Relaxed structures from a DFT study of the aqueous cleavage of the Si-Si bond of Si(OH)2-Si on an edge of a ten-atom cage cut from silicon and capped with H, as on a (100) face (a cluster model of silicon) by F⁻; 3 further explicit waters

They can include metastable forms and fragments. Learned potentials proposed many of the starting structures.

The reactants' complex (1 F, 22 H, 5 O and 10 Si atoms, charge -1, singlet), relaxed in B3LYP-D4 in a continuum of water:
38
pbc="F F F"
O -2.633 0.633 0.503
Si -1.482 -0.487 0.141
O -1.808 -1.978 0.782
Si -1.472 -0.778 -2.19
Si -0.811 1.201 -3.261
Si 1.33 1.825 -2.529
Si 2.853 0.104 -3.009
Si 2.203 -1.868 -1.914
Si 0.071 -2.475 -2.687
Si 2.176 -1.479 0.401
Si 0.64 0.221 0.901
Si 1.291 2.181 -0.211
F -2.613 1.532 2.85
O -1.042 3.62 2.834
O -0.897 -2.407 3.255
O -1.548 -0.112 4.519
H -2.645 1.003 1.448
H -1.477 -2.167 1.704
H -2.828 -1.179 -2.67
H -0.793 1.005 -4.738
H -1.78 2.293 -2.963
H 1.755 3.077 -3.224
H 4.217 0.506 -2.565
H 2.905 -0.128 -4.48
H 3.177 -2.954 -2.233
H 0.138 -2.708 -4.157
H -0.357 -3.751 -2.048
H 3.551 -1.111 0.845
H 1.794 -2.729 1.118
H 0.637 0.47 2.372
H 2.641 2.618 0.247
H 0.338 3.286 0.101
H -0.678 3.667 1.938
H -1.636 2.822 2.823
H 0.072 -2.455 3.241
H -1.111 -1.569 3.747
H -1.985 0.526 3.882
H -2.195 -0.254 5.226

The products' complex (1 F, 22 H, 5 O and 10 Si atoms, charge -1, singlet), relaxed in B3LYP-D4 in a continuum of water:
38
pbc="F F F"
O 1.303 -0.629 2.692
Si 0.964 0.841 2.219
O 1.943 1.473 1.055
Si -1.264 1.276 1.59
Si -1.242 3.009 0.008
Si -0.878 2.229 -2.174
Si -2.783 0.962 -2.7
Si -2.777 -0.999 -1.412
Si -2.58 -0.553 0.894
Si -0.975 -2.298 -2.16
Si 0.961 -1.177 -1.475
Si 1.058 0.935 -2.494
F 1.155 1.892 3.482
O -0.406 -2.039 4.139
O 4.119 0.046 0.289
O 3.233 -2.077 1.71
H 2.73 0.956 0.741
H 0.855 -1.036 -0.003
H -1.983 1.798 2.793
H -2.554 3.719 -0.016
H -0.208 4.011 0.388
H -0.798 3.4 -3.097
H -2.806 0.595 -4.145
H -4.002 1.771 -2.419
H -4.055 -1.742 -1.618
H -3.963 -0.295 1.39
H -2.11 -1.797 1.57
H -1.02 -2.435 -3.643
H -1.027 -3.664 -1.569
H 2.2 -1.943 -1.782
H 2.27 1.685 -2.064
H 1.18 0.706 -3.964
H 3.814 -2.315 2.447
H 0.225 -1.497 3.577
H 4.164 -0.174 -0.653
H 3.89 -0.804 0.751
H 2.483 -1.536 2.122
H -1.116 -2.293 3.532

An intermediate (1 F, 22 H, 5 O and 10 Si atoms, charge -1, singlet), relaxed in B3LYP-D4 in a continuum of water:
38
pbc="F F F"
O -0.558 0.185 -2.464
Si -0.352 1.012 -0.989
O 0.943 2.098 -0.747
Si -2.019 0.858 0.691
Si -3.079 -1.238 0.735
Si -1.595 -2.947 1.34
Si -0.748 -2.481 3.478
Si 0.391 -0.429 3.453
Si -1.125 1.246 2.829
Si 2.097 -0.518 1.848
Si 1.135 -0.807 -0.272
Si 0.166 -2.943 -0.206
F -1.282 2.385 -1.697
O -0.076 3.293 -4.074
O 1.584 0.963 -4.198
O 3.288 1.848 -2.162
H -1.214 0.596 -3.05
H 0.708 3.023 -0.924
H -3.115 1.864 0.519
H -3.661 -1.541 -0.605
H -4.217 -1.2 1.7
H -2.308 -4.26 1.361
H 0.178 -3.57 3.904
H -1.861 -2.437 4.47
H 0.929 -0.145 4.818
H -0.439 2.571 2.857
H -2.228 1.312 3.832
H 3.046 -1.61 2.219
H 2.874 0.756 1.916
H 2.302 -0.952 -1.207
H 1.141 -4.01 0.17
H -0.382 -3.326 -1.541
H 0.538 2.536 -4.2
H -0.557 3.064 -3.255
H 0.909 0.527 -3.637
H 2.281 1.231 -3.557
H 3.812 1.128 -1.781
H 2.496 1.92 -1.576

An intermediate (1 F, 22 H, 5 O and 10 Si atoms, charge -1, singlet), relaxed in B3LYP-D4 in a continuum of water:
38
pbc="F F F"
O -1.05 -2.344 -0.471
Si -0.099 -2.68 0.815
O -1.001 -3.032 2.125
Si 1.617 -1.145 1.216
Si 0.818 0.897 2.075
Si 0.721 2.663 0.539
Si 2.853 2.807 -0.427
Si 3.14 0.968 -1.85
Si 3.121 -1.02 -0.597
Si 1.375 0.915 -3.394
Si -0.582 0.285 -2.254
Si -0.938 2.294 -1.081
F 0.617 -4.111 0.496
O -2.621 -1.221 3.187
O -3.786 -2.142 -0.511
O -3.744 0.087 1.083
H -0.824 -1.538 -1.06
H -1.604 -2.335 2.519
H 2.378 -1.783 2.335
H 1.747 1.278 3.179
H -0.514 0.667 2.7
H 0.458 3.904 1.332
H 3.902 2.849 0.633
H 2.981 4.066 -1.216
H 4.483 1.053 -2.503
H 4.481 -1.241 -0.021
H 2.853 -2.176 -1.499
H 1.764 -0.094 -4.43
H 1.392 2.228 -4.12
H -1.592 0.511 -3.368
H -1.037 3.568 -1.866
H -2.22 2.25 -0.301
H -3.005 -0.677 2.45
H -2.094 -0.598 3.709
H -2.818 -2.328 -0.488
H -4.197 -2.88 -0.035
H -3.798 -0.679 0.458
H -3.178 0.739 0.64

A reactant or product on its own (1 F, 17 H, 2 O and 10 Si atoms, singlet), relaxed in B3LYP-D4 in a continuum of water:
30
pbc="F F F"
O -0.204 0.366 -3.8
Si 0.647 0.957 -2.535
O 1.485 2.185 -3.216
F -0.413 1.598 -1.48
Si 1.945 -0.586 -1.361
Si 0.734 -2.557 -0.962
Si -0.997 -2.211 0.582
Si -2.567 -0.687 -0.298
Si -2.634 1.367 0.843
Si -0.613 2.25 1.664
Si 0.981 0.617 2.243
Si -0.078 -1.446 2.599
Si 2.685 0.387 0.643
H -0.817 -0.372 -3.656
H 2.142 2.668 -2.691
H 3.113 -0.888 -2.236
H 0.178 -3.059 -2.249
H 1.681 -3.581 -0.438
H -1.68 -3.518 0.812
H -3.918 -1.306 -0.185
H -2.3 -0.493 -1.749
H -3.505 1.143 2.033
H -3.312 2.384 -0.009
H -0.948 2.983 2.92
H -0.028 3.242 0.726
H 1.639 1.05 3.512
H 0.898 -2.445 3.115
H -1.153 -1.284 3.617
H 3.754 -0.482 1.209
H 3.286 1.718 0.35
